Hexagonal NaTlIn2C2 from first principles

The formula and the starting structure were drawn at random, so another structure may well be more stable.

How was it computed?
Structure relaxed by PBEsol in our DFT code. Relaxed separately: the machine-learned potential PET-MAD-S 1.6, r2SCAN (our DFT code) and PBE (GPAW).

Computing times, on virtual CPUs of a shared Intel Xeon (Granite Rapids) server
Method | k-points | One run
PBEsol (our DFT code) | 11×11×4 | 38 s on 1 CPU
PBE (GPAW) | 11×11×4 | not given
r2SCAN (our DFT code) | 11×11×4 | 32 s on 1 CPU
PET-MAD-S 1.6 | n/a | under 1 s on 1 CPU
One run is the wall time to compute the 6-atom cell from scratch, at fixed geometry with those k-points, plus any analysis of its bands, orbitals and charges, which differs between methods.

The density of states is a broadened average over interpolated bands, and can be 20% or more from the value at the Fermi level itself. The formation energy's elemental references include diamond-cubic C.

Where are the atoms?
data_NaTlIn2C2
_symmetry_space_group_name_H-M 'P-6m2'
_symmetry_Int_Tables_number 187
_cell_length_a 3.72
_cell_length_b 3.72
_cell_length_c 9.896
_cell_angle_alpha 90
_cell_angle_beta 90
_cell_angle_gamma 120
loop_
_atom_site_label
_atom_site_fract_x
_atom_site_fract_y
_atom_site_fract_z
C1 0 0 0.2914
Na1 0.6667 0.3333 0.5
In1 0.3333 0.6667 0.2601
Tl1 0.6667 0.3333 0

What is known of its stability?
At 0 K, PBEsol finds no imaginary vibration at the zone centre, though PET-MAD-S 1.6 finds it unstable, with imaginary vibration in a supercell of 24 atoms (down to 54i cm⁻¹). In PBEsol it is unstable against its elements.

What does the calculation predict?
Property | PBEsol | PET-MAD-S 1.6 | r2SCAN | PBE
Formation energy (eV/atom) | 0.854 | 0.759 | n/a | 0.807
Volume per atom (Å³) | 19.76 | 20.30 | 20.25 | 20.81
Bulk modulus (GPa) | 51 | 46 | n/a | n/a
Density of states at E_F (states/eV per atom) | 0.25 | n/a | 0.24 | 0.28
Shear modulus (GPa) | 20 | 22 | n/a | n/a
Highest phonon at Γ (cm⁻¹) | 514 | 534 | n/a | n/a

It has no band gap in PBEsol.